Relaxed structures from a DFT study of these cases:
- an N dangling bond (backed by two Si) with added H near the interface of nitrided SiO2 on Si0.75Ge0.25(110) strained to Si
- an N dangling bond (backed by two Si) near the interface of nitrided SiO2 on Si0.75Ge0.25(110) strained to Si

They can include metastable forms and reference structures, such as a clean host or a free molecule. Learned potentials proposed many of the starting structures, and made any amorphous part.

A periodic cell (Ge24H4N8O68Si131, charge +1, net moment 1 μB), relaxed in r2SCAN:
235
Lattice="10.8886 0 0 0 11.5491 0 -0.7137 -0.4219 31.6983" pbc="T T T"
Si 1.331 7.785 0.502
Si 2.505 5.651 0.668
Si 7.747 1.784 0.86
Si 7.939 5.523 0.916
Si 6.664 7.502 0.895
Si 2.794 9.553 0.873
Si 6.528 11.358 0.917
Si 7.937 9.463 1.01
Si 1.217 11.358 0.979
Si 2.316 1.895 1.07
Si 6.496 3.706 1.139
Si 1.048 3.87 1.091
Ge 10.775 7.617 2.601
Si 9.293 1.792 2.711
Si 3.761 5.733 2.733
Si 9.297 5.709 2.819
Si 3.762 1.758 2.93
Si 10.574 3.765 2.943
Ge 5.287 7.546 2.856
Si 3.936 9.512 2.889
Si 9.322 9.523 2.888
Si 5.205 11.439 2.87
Si 10.695 11.425 2.882
Ge 5.081 3.751 2.994
Si 7.93 1.816 4.677
Si 2.478 5.685 4.713
Si 1.11 7.582 4.712
Si 1.12 3.771 4.795
Si 6.601 3.764 4.827
Si 7.965 5.69 4.775
Si 6.583 7.567 4.848
Ge 2.499 9.503 4.796
Ge 7.952 9.512 4.838
Si 1.071 11.421 4.848
Si 6.565 11.472 4.784
Ge 2.447 1.793 4.884
Ge 9.261 1.8 6.685
Si 3.862 5.671 6.655
Si 9.301 5.709 6.709
Si 10.667 7.606 6.686
Ge 3.888 1.827 6.831
Si 5.264 3.772 6.754
Ge 10.681 3.766 6.764
Si 5.217 7.589 6.753
Si 3.876 9.521 6.762
Si 9.294 9.508 6.806
Si 5.261 11.418 6.757
Si 10.642 11.404 6.766
Ge 2.507 5.671 8.639
Si 1.119 7.623 8.641
Ge 1.13 -0.106 8.715
Si 6.59 -0.114 8.702
Si 7.928 1.807 8.682
Si 1.136 3.728 8.728
Si 6.577 3.732 8.684
Ge 7.94 5.68 8.67
Si 6.547 7.624 8.703
Si 2.524 9.495 8.688
Si 7.946 9.51 8.732
Si 2.506 1.832 8.773
Si 9.286 1.809 10.618
Si -0.204 3.695 10.648
Ge 5.218 3.744 10.644
Si 3.862 5.708 10.601
Si -0.185 7.64 10.62
Si 5.221 7.603 10.643
Si 3.824 9.489 10.65
Si -0.236 -0.111 10.677
Ge 5.212 -0.123 10.679
Si 3.817 1.823 10.71
Ge 9.346 5.682 10.658
Si 9.301 9.526 10.663
Si 7.929 1.803 12.547
Ge 2.474 5.68 12.536
Si 1.148 -0.11 12.585
Si 1.125 3.707 12.58
Si 6.576 3.71 12.595
Ge 7.924 5.673 12.641
Si 1.105 7.646 12.593
Si 6.534 7.614 12.591
Si 2.512 9.523 12.602
Ge 7.951 9.518 12.648
Si 6.564 -0.081 12.666
Si 2.509 1.794 12.664
Ge 9.263 1.817 14.517
Si 5.216 3.677 14.496
Si -0.253 3.755 14.473
Ge 3.908 5.67 14.505
Si -0.23 7.604 14.544
Si 5.245 7.652 14.541
Si 3.881 9.57 14.531
Ge -0.19 -0.142 14.558
Si 3.843 1.778 14.63
Si 9.318 5.685 14.581
Si 9.296 9.506 14.636
Si 5.274 -0.108 14.654
Si 1.084 3.74 16.363
Si 6.518 3.708 16.412
Si 2.479 5.605 16.387
Ge 1.254 7.634 16.422
Si 6.645 7.679 16.433
Si 2.407 1.825 16.527
Ge 7.916 1.797 16.549
Ge 7.894 5.654 16.517
Si 2.568 9.604 16.468
Si 1.085 -0.119 16.571
Si 8.06 9.527 16.648
Si 6.566 -0.184 16.682
Si 3.9 5.659 18.2
Si 5.206 7.58 18.232
Si 5.202 3.735 18.32
Si -0.175 3.789 18.314
Si 9.414 5.717 18.334
Si -0.028 7.52 18.39
Si 3.724 1.808 18.463
Si 9.325 1.886 18.466
Si 3.779 9.4 18.476
Si -0.265 -0.06 18.551
Si 5.06 -0.089 18.571
Si 9.458 9.398 18.623
O 0.948 3.997 19.518
O 6.321 4.034 19.526
H 8.462 1.943 19.678
O 3.177 5.859 19.662
O 5.949 7.473 19.691
O 2.72 8.916 19.656
O 0.718 0.233 19.834
O 9.035 5.95 19.944
N 0.63 7.11 19.994
O 8.604 9.051 19.992
O 5.619 0.431 20.084
N 3.146 1.434 20.119
Si 1.833 8.089 20.764
Si 1.649 1.062 20.859
Si 10.263 6.356 20.974
Si 4.606 1.311 21.058
Si 1.036 3.93 21.148
Si 5.991 4.063 21.128
O 4.944 2.867 21.332
Si 3.428 5.701 21.261
Si 5.902 7.158 21.276
O 0.873 2.355 21.487
N 5.175 5.57 21.543
Si 8.527 8.481 21.521
O 1.092 9.265 21.607
O 2.5 4.434 21.669
N -0.24 4.894 21.814
O 7.408 7.34 21.756
O 7.327 3.588 21.924
N 2.804 7.182 21.919
O 9.823 7.592 21.936
O 2.001 0.135 22.118
O 5.118 8.326 22.089
O 8.281 9.786 22.413
O 4.66 0.671 22.529
O 8.225 0.927 22.552
Si 1.695 10.243 22.741
Si 7.793 2.448 23.015
Si 3.791 8.149 23.004
O 3.063 9.563 23.278
Si 9.999 4.519 23.386
Si 8.028 11.051 23.364
O 9.168 3.116 23.584
Si 5.496 0.783 23.915
O 6.461 2.133 23.949
O 8.977 5.676 23.861
O 0.641 10.446 23.91
O 6.518 11.069 23.965
O 0.475 4.488 24.27
O 4.222 7.58 24.459
O 9.038 10.885 24.605
O 6.743 6.868 24.724
O 4.393 0.701 25.107
Si -0.351 10.647 25.139
Si 8.154 6.188 25.166
Si 5.326 6.994 25.497
Si 0.921 5.21 25.639
O 0.787 6.846 25.595
O 4.821 5.533 25.912
O 9.042 7.336 25.873
O 0.041 0.432 25.972
O 2.386 4.661 26.056
H 7.875 5.069 26.074
O -0.206 9.332 26.081
Si -0.37 7.744 26.356
Si 4.118 -0.056 26.513
O 4.932 10.12 26.5
O -0.248 4.786 26.682
Si 3.824 4.7 26.836
O 5.542 7.751 26.927
O 2.588 11.094 26.925
O 4.628 3.302 27.048
Si -0.449 0.828 27.461
O 8.952 0.187 27.606
Si 5.602 9.199 27.634
O 4.724 0.819 27.722
O -0.459 2.409 27.706
O 7.122 9.71 27.846
O -0.266 7.457 27.948
Si -0.195 3.959 28.052
Si 4.829 2.305 28.311
O 3.576 5.339 28.312
Si 1.877 10.761 28.358
O 0.592 0.168 28.522
O 1.48 9.214 28.616
Si 8.188 10.681 28.561
O 1.259 4.19 28.695
O 9.601 4.567 29.079
O 4.794 9.245 29.071
O 6.183 2.301 29.2
Si 0.694 7.895 29.164
O 9.327 9.739 29.219
O 3.615 2.705 29.285
Si 2.316 5.238 29.334
O 1.769 6.74 29.471
O 2.944 11.078 29.553
O 7.43 0.001 29.696
O 8.59 2.405 29.98
Si 7.25 1.539 30.179
Si 3.987 10.034 30.252
Si 9.119 3.856 30.444
H 2.675 0.987 30.726
N -0.116 8.042 30.696
Si 9.657 9.354 30.747
Si 3.41 3.107 30.834
N 2.635 4.658 30.922
O 8.065 4.815 31.209
O 4.962 10.916 31.191
O 3.117 9.088 31.256
N 2.596 1.742 31.403
O -0.525 3.522 31.396
H 5.045 7.113 31.409
O 8.27 8.943 31.444
O 4.857 3.346 31.494
O -0.591 10.673 31.458

A periodic cell (Ge24H4N8O68Si131, charge +2), relaxed in r2SCAN:
235
Lattice="10.8886 0 0 0 11.5491 0 -0.7137 -0.4219 31.6983" pbc="T T T"
Si 1.332 7.786 0.49
Si 2.509 5.649 0.659
Si 7.752 1.783 0.854
Si 7.937 5.523 0.906
Si 6.66 7.503 0.888
Si 2.797 9.552 0.865
Si 6.528 11.361 0.91
Si 7.935 9.461 1.003
Si 1.214 11.356 0.973
Si 2.312 1.894 1.06
Si 6.497 3.704 1.133
Si 1.046 3.873 1.083
Ge 10.777 7.616 2.591
Si 9.29 1.793 2.706
Si 3.761 5.733 2.726
Si 9.296 5.711 2.809
Si 3.757 1.761 2.923
Si 10.574 3.763 2.937
Ge 5.287 7.543 2.85
Si 3.933 9.514 2.886
Si 9.32 9.523 2.883
Si 5.205 11.438 2.867
Si 10.695 11.422 2.878
Ge 5.083 3.748 2.99
Si 7.932 1.812 4.675
Si 2.48 5.681 4.705
Si 1.106 7.582 4.702
Si 1.116 3.774 4.789
Si 6.599 3.763 4.824
Si 7.966 5.686 4.765
Si 6.58 7.569 4.843
Ge 2.5 9.499 4.792
Ge 7.953 9.509 4.833
Si 1.068 11.421 4.845
Si 6.561 11.473 4.782
Ge 2.446 1.789 4.881
Si 3.858 5.672 6.649
Ge 9.258 1.799 6.683
Si 9.296 5.71 6.702
Si 5.218 7.584 6.749
Si 10.668 7.599 6.679
Ge 3.884 1.828 6.828
Si 5.262 3.768 6.751
Ge 10.68 3.759 6.761
Si 3.873 9.521 6.759
Si 9.292 9.508 6.804
Si 5.26 11.413 6.755
Si 10.644 11.398 6.766
Ge 2.507 5.666 8.635
Si 1.114 7.624 8.638
Ge 1.127 -0.106 8.716
Si 6.586 -0.114 8.702
Si 7.928 1.801 8.682
Si 1.132 3.729 8.725
Si 6.574 3.732 8.68
Ge 7.94 5.674 8.665
Si 6.544 7.625 8.702
Si 2.524 9.489 8.687
Si 7.947 9.505 8.731
Si 2.507 1.826 8.773
Si 9.283 1.809 10.618
Si -0.205 3.691 10.647
Ge 5.218 3.738 10.644
Si 3.859 5.709 10.599
Si -0.185 7.633 10.62
Si 5.222 7.598 10.644
Si -0.236 -0.117 10.678
Ge 5.212 -0.129 10.681
Si 3.814 1.823 10.712
Ge 9.341 5.681 10.656
Si 3.82 9.489 10.652
Si 9.298 9.526 10.665
Si 7.929 1.798 12.549
Ge 2.476 5.675 12.537
Si 1.145 -0.109 12.587
Si 1.122 3.708 12.579
Si 6.572 3.711 12.597
Ge 7.926 5.668 12.643
Si 1.103 7.646 12.593
Si 6.532 7.614 12.593
Si 2.511 9.519 12.605
Si 6.561 -0.08 12.669
Si 2.508 1.79 12.667
Ge 7.952 9.513 12.651
Ge 9.26 1.819 14.521
Si 5.215 3.672 14.5
Si -0.252 3.75 14.477
Ge 3.904 5.671 14.509
Si -0.227 7.599 14.547
Si 5.247 7.648 14.545
Si 3.88 9.57 14.533
Ge -0.19 -0.147 14.563
Si 3.839 1.779 14.633
Si 9.315 5.686 14.586
Si 9.293 9.507 14.64
Si 5.273 -0.11 14.658
Si 1.08 3.739 16.369
Si 6.517 3.71 16.414
Si 2.479 5.599 16.392
Ge 1.253 7.636 16.426
Si 6.644 7.681 16.438
Si 2.408 1.821 16.534
Ge 7.896 5.651 16.522
Si 2.57 9.601 16.469
Si 1.081 -0.117 16.576
Ge 7.919 1.794 16.557
Si 6.562 -0.181 16.686
Si 8.063 9.525 16.654
Si 3.897 5.66 18.207
Si 5.209 7.581 18.24
Si 5.21 3.735 18.327
Si -0.173 3.785 18.324
Si 9.412 5.718 18.341
Si -0.024 7.516 18.399
Si 3.72 1.815 18.474
Si 9.323 1.885 18.476
Si 3.774 9.403 18.481
Si -0.263 -0.063 18.559
Si 5.063 -0.089 18.579
Si 9.457 9.396 18.631
O 0.949 4 19.522
O 6.326 4.045 19.528
H 8.455 1.935 19.685
O 3.177 5.851 19.666
O 5.946 7.482 19.697
O 2.719 8.909 19.653
O 0.723 0.235 19.833
O 9.035 5.949 19.947
N 0.63 7.11 19.999
O 8.605 9.045 19.994
O 5.622 0.437 20.083
N 3.149 1.432 20.12
Si 1.833 8.089 20.773
Si 1.651 1.062 20.865
Si 10.262 6.355 20.983
Si 4.611 1.315 21.064
Si 5.995 4.068 21.134
Si 1.036 3.932 21.155
O 4.943 2.873 21.322
Si 3.43 5.701 21.269
Si 5.902 7.162 21.285
O 0.874 2.355 21.485
N 5.176 5.573 21.545
Si 8.527 8.483 21.53
O 1.095 9.27 21.607
O 2.501 4.433 21.674
N -0.241 4.893 21.816
O 7.41 7.339 21.757
O 7.33 3.586 21.925
N 2.806 7.183 21.921
O 9.825 7.595 21.94
O 2.007 0.134 22.119
O 5.117 8.33 22.094
O 8.28 9.791 22.412
O 4.664 0.675 22.531
O 8.226 0.928 22.556
Si 1.695 10.244 22.747
Si 7.795 2.449 23.021
Si 3.792 8.15 23.012
O 3.061 9.563 23.283
Si 10 4.519 23.393
Si 8.028 11.053 23.37
O 9.17 3.116 23.589
Si 5.498 0.785 23.921
O 8.979 5.678 23.862
O 0.636 10.451 23.908
O 6.461 2.137 23.952
O 6.518 11.07 23.968
O 0.482 4.489 24.266
O 4.223 7.577 24.463
O 9.036 10.882 24.61
O 6.746 6.872 24.724
O 4.391 0.703 25.108
Si -0.351 10.649 25.143
Si 8.157 6.192 25.168
Si 5.331 6.993 25.5
Si 0.927 5.213 25.635
O 0.792 6.848 25.588
O 4.83 5.53 25.91
O 9.047 7.341 25.872
O 0.041 0.435 25.974
O 2.391 4.663 26.054
H 7.878 5.074 26.077
O -0.199 9.335 26.084
Si -0.363 7.745 26.352
Si 4.116 -0.056 26.513
O 4.923 10.115 26.496
O -0.244 4.789 26.676
Si 3.829 4.7 26.832
O 5.544 7.749 26.93
O 2.585 11.102 26.927
O 4.63 3.299 27.044
Si -0.449 0.834 27.461
O 8.95 0.195 27.608
Si 5.601 9.2 27.63
O 4.731 0.814 27.722
O -0.457 2.414 27.708
O 7.119 9.718 27.841
O -0.255 7.453 27.944
Si -0.194 3.964 28.046
Si 4.831 2.303 28.305
O 3.58 5.339 28.309
Si 1.874 10.766 28.358
O 0.589 0.171 28.526
O 1.482 9.218 28.619
Si 8.187 10.683 28.556
O 1.257 4.199 28.697
O 9.599 4.573 29.072
O 4.795 9.249 29.07
O 6.183 2.304 29.2
Si 0.701 7.895 29.159
O 9.323 9.737 29.214
O 3.616 2.701 29.28
Si 2.32 5.243 29.329
O 1.778 6.746 29.481
O 2.941 11.084 29.556
O 7.433 0 29.7
O 8.592 2.407 29.981
Si 7.253 1.54 30.17
Si 3.987 10.04 30.246
Si 9.117 3.862 30.434
H 2.667 0.988 30.718
N -0.116 8.041 30.692
Si 9.655 9.352 30.739
Si 3.409 3.105 30.826
N 2.639 4.658 30.918
O 8.061 4.821 31.202
O 4.962 10.921 31.19
O 3.123 9.093 31.258
N 2.591 1.742 31.397
O -0.53 3.535 31.395
H 5.037 7.112 31.406
O 8.27 8.938 31.444
O 4.854 3.339 31.494
O -0.595 10.669 31.457

A periodic cell (Ge24H5N8O68Si131, charge +1), relaxed in r2SCAN:
236
Lattice="10.8886 0 0 0 11.5491 0 -0.7137 -0.4219 31.6983" pbc="T T T"
Si 1.326 7.768 0.524
Si 2.513 5.643 0.685
Si 7.758 1.775 0.864
Si 7.96 5.508 0.919
Si 6.686 7.487 0.897
Si 2.789 9.537 0.885
Si 6.552 11.34 0.947
Si 7.956 9.448 1.028
Si 1.223 11.349 0.97
Si 2.335 1.881 1.081
Si 6.507 3.701 1.138
Si 1.065 3.853 1.092
Ge 10.784 7.6 2.618
Si 9.31 1.779 2.716
Si 3.775 5.721 2.74
Si 9.309 5.69 2.824
Si 3.776 1.742 2.939
Si 10.591 3.753 2.942
Ge 5.304 7.532 2.856
Si 3.952 9.494 2.888
Si 9.34 9.506 2.898
Si 5.216 11.428 2.88
Si 10.707 11.412 2.875
Ge 5.093 3.738 2.99
Si 7.942 1.804 4.679
Si 2.492 5.671 4.721
Si 1.13 7.565 4.723
Si 6.616 3.749 4.828
Si 1.138 3.754 4.799
Si 7.977 5.678 4.782
Ge 2.514 9.492 4.798
Ge 7.963 9.499 4.846
Si 1.088 11.405 4.842
Si 6.582 11.455 4.791
Ge 2.46 1.782 4.891
Si 6.598 7.55 4.851
Ge 9.278 1.786 6.686
Si 3.881 5.655 6.66
Si 9.318 5.692 6.713
Si 10.678 7.596 6.691
Ge 3.906 1.811 6.836
Si 5.279 3.76 6.756
Ge 10.694 3.757 6.764
Si 5.229 7.579 6.755
Si 3.895 9.506 6.763
Si 9.311 9.493 6.81
Si 5.274 11.408 6.762
Si 10.655 11.394 6.761
Ge 2.52 5.662 8.641
Si 1.138 7.608 8.641
Si 7.94 1.797 8.681
Si 1.154 3.712 8.727
Si 6.596 3.716 8.686
Ge 7.953 5.671 8.672
Si 6.566 7.608 8.703
Si 2.536 9.487 8.687
Si 7.959 9.501 8.734
Ge 1.147 11.428 8.71
Si 6.609 11.419 8.704
Si 2.517 1.823 8.773
Si 9.304 1.795 10.615
Si -0.19 3.688 10.644
Ge 5.23 3.737 10.64
Si 3.882 5.694 10.6
Si -0.172 7.633 10.618
Si 5.233 7.596 10.638
Si 3.844 9.475 10.645
Si -0.223 -0.119 10.671
Ge 5.224 -0.129 10.675
Si 3.836 1.808 10.705
Ge 9.366 5.668 10.656
Si 9.32 9.512 10.661
Si 7.944 1.796 12.541
Ge 2.487 5.675 12.531
Si 1.169 -0.124 12.577
Si 1.146 3.694 12.574
Si 6.597 3.696 12.588
Ge 7.936 5.668 12.636
Si 1.123 7.634 12.587
Si 6.552 7.603 12.583
Si 2.528 9.516 12.595
Ge 7.965 9.513 12.646
Si 6.584 -0.094 12.658
Si 2.524 1.786 12.657
Ge 9.287 1.805 14.508
Si -0.237 3.75 14.462
Si 5.233 3.672 14.485
Ge 3.929 5.66 14.495
Si -0.219 7.601 14.536
Si 5.26 7.647 14.529
Si 3.899 9.559 14.524
Ge -0.173 -0.148 14.55
Si 5.29 -0.114 14.645
Si 3.866 1.768 14.62
Si 9.338 5.674 14.57
Si 9.315 9.496 14.633
Si 1.107 3.734 16.348
Si 6.539 3.697 16.401
Si 2.497 5.605 16.377
Ge 1.271 7.627 16.411
Si 6.666 7.67 16.418
Si 2.423 1.821 16.513
Ge 7.935 1.794 16.538
Ge 7.911 5.649 16.507
Si 2.588 9.597 16.465
Si 1.11 -0.128 16.562
Si 8.076 9.522 16.647
Si 6.591 -0.192 16.669
Si 3.924 5.655 18.183
Si 5.231 7.573 18.218
Si 5.211 3.727 18.3
Si -0.152 3.788 18.294
Si 9.433 5.712 18.323
Si 3.751 1.792 18.443
Si -0.018 7.523 18.375
Si -0.24 -0.06 18.538
Si 9.352 1.883 18.452
Si 3.808 9.392 18.468
Si 5.085 -0.097 18.551
Si 9.478 9.403 18.622
O 0.984 3.984 19.5
O 6.333 4.009 19.519
H 8.496 1.947 19.672
O 3.202 5.874 19.653
O 6 7.456 19.673
O 2.747 8.933 19.671
O 0.74 0.221 19.838
O 9.056 5.95 19.943
N 0.653 7.109 19.985
O 8.646 9.088 20.028
O 5.648 0.419 20.078
N 3.174 1.431 20.119
Si 1.855 8.084 20.748
Si 1.674 1.059 20.845
Si 4.636 1.3 21.038
Si 10.293 6.348 20.956
Si 1.075 3.922 21.121
Si 6.009 4.056 21.111
Si 3.457 5.701 21.242
Si 5.942 7.151 21.252
O 4.986 2.846 21.365
O 0.905 2.352 21.487
N 5.204 5.566 21.536
Si 8.575 8.474 21.531
O 1.111 9.249 21.623
O 2.534 4.43 21.658
N -0.201 4.883 21.797
O 7.437 7.353 21.767
O 7.357 3.602 21.916
N 2.826 7.177 21.913
O 9.858 7.568 21.946
O 2.01 0.14 22.128
O 5.152 8.318 22.069
O 4.696 0.64 22.517
O 8.233 0.919 22.508
O 8.377 9.754 22.493
Si 1.744 10.235 22.721
Si 7.823 2.449 22.976
Si 3.824 8.141 22.972
Si 10.035 4.492 23.349
O 3.117 9.568 23.261
Si 8.082 11.065 23.352
O 9.207 3.085 23.558
O 9.01 5.641 23.845
Si 5.552 0.772 23.874
O 6.5 2.124 23.934
O 0.745 10.429 23.962
O 6.58 11.064 23.986
O 0.499 4.448 24.26
O 4.247 7.584 24.443
O 9.12 11.023 24.603
O 6.756 6.812 24.692
O 4.446 0.674 25.091
Si 8.159 6.123 25.135
Si -0.319 10.597 25.121
Si 5.346 6.973 25.463
Si 0.931 5.181 25.622
O 0.786 6.818 25.585
O 4.82 5.529 25.905
O 9.025 7.268 25.882
H 7.874 4.993 26.028
O 0.228 0.312 26.065
O 2.394 4.637 26.055
O -0.25 9.281 26.052
Si -0.388 7.686 26.345
H 1.706 0.042 26.352
Si 4.19 -0.017 26.506
O 4.738 10.056 26.617
O -0.24 4.763 26.668
Si 3.831 4.695 26.833
O 2.507 -0.306 26.902
O 5.591 7.744 26.886
O 4.639 3.294 27.041
Si -0.43 0.81 27.508
O 8.996 0.143 27.56
O 4.733 0.832 27.728
O -0.417 2.388 27.665
Si 5.599 9.152 27.655
O 7.092 9.767 27.765
O -0.272 7.437 27.939
Si -0.178 3.95 28.044
Si 4.855 2.332 28.327
O 3.589 5.326 28.31
Si 1.855 10.732 28.477
Si 8.184 10.669 28.538
O 0.616 0.185 28.599
O 1.458 9.197 28.588
O 1.279 4.17 28.678
O 9.611 4.536 29.065
O 4.867 9.14 29.123
O 6.215 2.308 29.187
Si 0.674 7.854 29.171
O 9.306 9.714 29.196
O 3.628 2.695 29.288
Si 2.329 5.219 29.338
O 1.777 6.725 29.436
O 3.061 11.018 29.482
O 7.436 0.011 29.646
O 8.624 2.377 29.96
Si 7.27 1.536 30.192
Si 4.049 9.957 30.282
Si 9.144 3.83 30.447
N -0.122 8.025 30.687
Si 9.657 9.346 30.74
H 2.798 0.954 30.79
Si 3.426 3.105 30.847
N 2.639 4.648 30.92
O 8.086 4.783 31.204
O 3.093 9.065 31.232
O 4.991 10.874 31.201
N 2.619 1.735 31.408
O -0.485 3.498 31.373
H 5.078 7.111 31.401
O 8.269 8.961 31.435
O -0.554 10.668 31.404
O 4.885 3.347 31.472

A periodic cell (Ge24H5N8O68Si131, net moment 1 μB), relaxed in r2SCAN:
236
Lattice="10.8886 0 0 0 11.5491 0 -0.7137 -0.4219 31.6983" pbc="T T T"
Si 1.348 7.777 0.516
Si 2.522 5.644 0.68
Si 7.764 1.777 0.868
Si 7.961 5.515 0.927
Si 6.688 7.493 0.903
Si 2.813 9.544 0.882
Si 6.548 11.347 0.926
Si 7.959 9.456 1.019
Si 1.24 11.351 0.989
Si 2.341 1.887 1.081
Si 6.514 3.7 1.147
Si 1.07 3.858 1.1
Ge 10.794 7.609 2.614
Si 9.315 1.783 2.719
Si 3.779 5.724 2.742
Si 9.316 5.698 2.83
Si 3.785 1.747 2.939
Ge 5.307 7.538 2.864
Si 3.958 9.501 2.895
Si 9.344 9.514 2.896
Si 5.226 11.431 2.877
Si 10.716 11.418 2.889
Ge 5.1 3.745 3
Si 10.594 3.759 2.95
Si 7.949 1.809 4.684
Si 2.496 5.677 4.723
Si 1.132 7.571 4.724
Si 1.143 3.759 4.804
Si 6.623 3.753 4.835
Si 7.983 5.683 4.787
Ge 2.518 9.497 4.803
Ge 7.97 9.504 4.846
Si 6.587 11.46 4.79
Ge 2.467 1.786 4.891
Si 6.603 7.555 4.856
Si 1.093 11.41 4.855
Ge 9.282 1.79 6.692
Si 3.885 5.659 6.663
Si 9.323 5.696 6.719
Si 10.683 7.6 6.695
Ge 3.91 1.815 6.838
Si 5.284 3.765 6.761
Ge 10.7 3.761 6.77
Si 5.234 7.583 6.76
Si 3.898 9.509 6.768
Si 9.315 9.496 6.812
Si 5.28 11.411 6.763
Si 10.66 11.398 6.77
Ge 2.524 5.665 8.645
Si 1.141 7.611 8.646
Si 7.945 1.8 8.686
Si 1.158 3.715 8.733
Si 6.599 3.72 8.692
Ge 7.958 5.674 8.677
Si 6.568 7.611 8.708
Si 2.541 9.49 8.692
Si 7.963 9.504 8.737
Ge 1.151 11.431 8.718
Si 6.612 11.422 8.707
Si 2.522 1.826 8.777
Si 9.306 1.797 10.621
Ge 5.233 3.739 10.647
Si 3.883 5.696 10.605
Si -0.168 7.635 10.623
Si 5.236 7.598 10.645
Si -0.22 -0.117 10.677
Ge 5.227 -0.127 10.68
Si 3.838 1.81 10.711
Si -0.186 3.689 10.651
Ge 9.368 5.669 10.662
Si 3.846 9.476 10.651
Si 9.322 9.514 10.663
Si 7.946 1.797 12.547
Ge 2.489 5.676 12.538
Si 1.17 -0.123 12.584
Si 1.147 3.695 12.582
Si 6.598 3.697 12.595
Ge 7.939 5.669 12.641
Si 1.124 7.635 12.593
Si 6.552 7.603 12.591
Si 2.53 9.517 12.6
Ge 7.967 9.513 12.648
Si 6.585 -0.093 12.664
Si 2.526 1.787 12.663
Ge 9.286 1.805 14.515
Si -0.236 3.749 14.471
Si 5.234 3.671 14.493
Ge 3.93 5.658 14.502
Si -0.216 7.6 14.543
Si 5.26 7.647 14.538
Si 3.9 9.559 14.531
Ge -0.173 -0.148 14.555
Si 3.866 1.768 14.627
Si 9.339 5.674 14.576
Si 9.316 9.495 14.633
Si 5.291 -0.115 14.653
Si 1.106 3.731 16.358
Si 6.537 3.697 16.41
Si 2.499 5.6 16.384
Ge 1.274 7.623 16.417
Si 6.664 7.668 16.429
Si 2.424 1.82 16.522
Ge 7.932 1.792 16.544
Ge 7.911 5.648 16.512
Si 2.585 9.597 16.469
Si 1.107 -0.129 16.568
Si 8.076 9.521 16.643
Si 6.587 -0.194 16.681
Si 3.921 5.649 18.195
Si 5.223 7.572 18.227
Si 5.214 3.727 18.314
Si -0.156 3.783 18.305
Si 9.434 5.709 18.327
Si -0.012 7.515 18.383
Si -0.247 -0.066 18.544
Si 3.747 1.794 18.456
Si 9.346 1.878 18.458
Si 3.803 9.39 18.473
Si 5.078 -0.097 18.566
Si 9.478 9.391 18.614
O 0.967 3.986 19.515
O 6.338 4.017 19.526
H 8.488 1.942 19.675
O 3.196 5.858 19.66
O 5.971 7.459 19.688
O 2.742 8.916 19.663
O 0.734 0.223 19.834
O 9.054 5.944 19.941
N 0.65 7.102 19.991
O 8.623 9.048 19.99
O 5.634 0.417 20.089
N 3.164 1.43 20.12
Si 1.852 8.081 20.759
Si 1.667 1.054 20.852
Si 10.284 6.349 20.965
Si 4.622 1.301 21.055
Si 1.055 3.921 21.141
Si 6.008 4.052 21.123
O 4.966 2.855 21.344
Si 3.447 5.693 21.256
Si 5.922 7.147 21.27
O 0.89 2.346 21.488
N 5.193 5.559 21.544
Si 8.548 8.472 21.513
O 1.109 9.251 21.613
O 2.518 4.427 21.668
N -0.219 4.887 21.812
O 7.426 7.333 21.757
O 7.347 3.584 21.925
N 2.822 7.173 21.919
O 9.841 7.581 21.934
O 2.015 0.126 22.115
O 5.14 8.313 22.089
O 8.306 9.775 22.413
O 4.674 0.662 22.531
O 8.247 0.92 22.547
Si 1.716 10.233 22.738
Si 7.814 2.442 23.009
Si 3.81 8.139 22.998
O 3.086 9.556 23.275
Si 10.018 4.514 23.379
Si 8.051 11.043 23.356
O 9.189 3.109 23.582
Si 5.518 0.773 23.91
O 6.484 2.122 23.948
O 8.992 5.668 23.859
O 0.67 10.435 23.918
O 6.542 11.059 23.958
O 0.489 4.49 24.273
H 2.009 2.054 24.419
O 4.239 7.574 24.459
O 9.061 10.883 24.598
O 6.759 6.858 24.726
O 4.424 0.688 25.11
Si -0.331 10.639 25.137
Si 8.17 6.176 25.163
Si 5.342 6.988 25.498
Si 0.935 5.205 25.645
O 0.802 6.84 25.605
O 4.836 5.527 25.916
O 9.056 7.322 25.877
O 0.06 0.421 25.975
O 2.402 4.658 26.061
H 7.891 5.056 26.069
O -0.198 9.324 26.081
Si -0.358 7.737 26.363
Si 4.14 -0.064 26.517
O 4.958 10.113 26.509
O -0.231 4.776 26.689
Si 3.84 4.694 26.841
O 5.561 7.743 26.928
O 2.61 11.082 26.925
O 4.645 3.295 27.052
Si -0.429 0.817 27.465
O 8.972 0.176 27.609
Si 5.624 9.188 27.642
O 4.739 0.815 27.725
O -0.438 2.398 27.708
O 7.146 9.696 27.854
O -0.258 7.454 27.955
Si -0.175 3.947 28.058
Si 4.847 2.3 28.318
O 3.594 5.332 28.316
Si 1.899 10.748 28.36
O 0.616 0.159 28.523
O 1.497 9.202 28.612
Si 8.208 10.672 28.57
O 1.282 4.176 28.695
O 9.623 4.554 29.087
O 4.815 9.232 29.076
O 6.203 2.294 29.201
Si 0.708 7.887 29.171
O 9.349 9.735 29.227
O 3.634 2.7 29.291
Si 2.333 5.227 29.341
O 1.781 6.728 29.464
O 2.967 11.064 29.553
O 7.445 -0.005 29.695
O 8.608 2.396 29.98
Si 7.266 1.532 30.19
Si 4.006 10.021 30.26
Si 9.142 3.842 30.454
H 2.702 0.98 30.736
N -0.097 8.035 30.702
Si 3.43 3.102 30.844
Si 9.679 9.349 30.757
N 2.652 4.651 30.927
O 8.091 4.803 31.219
O 4.982 10.903 31.196
O 3.131 9.075 31.257
N 2.618 1.736 31.41
O -0.499 3.501 31.398
H 5.074 7.109 31.413
O 8.289 8.94 31.447
O 4.88 3.344 31.495
O -0.566 10.669 31.461
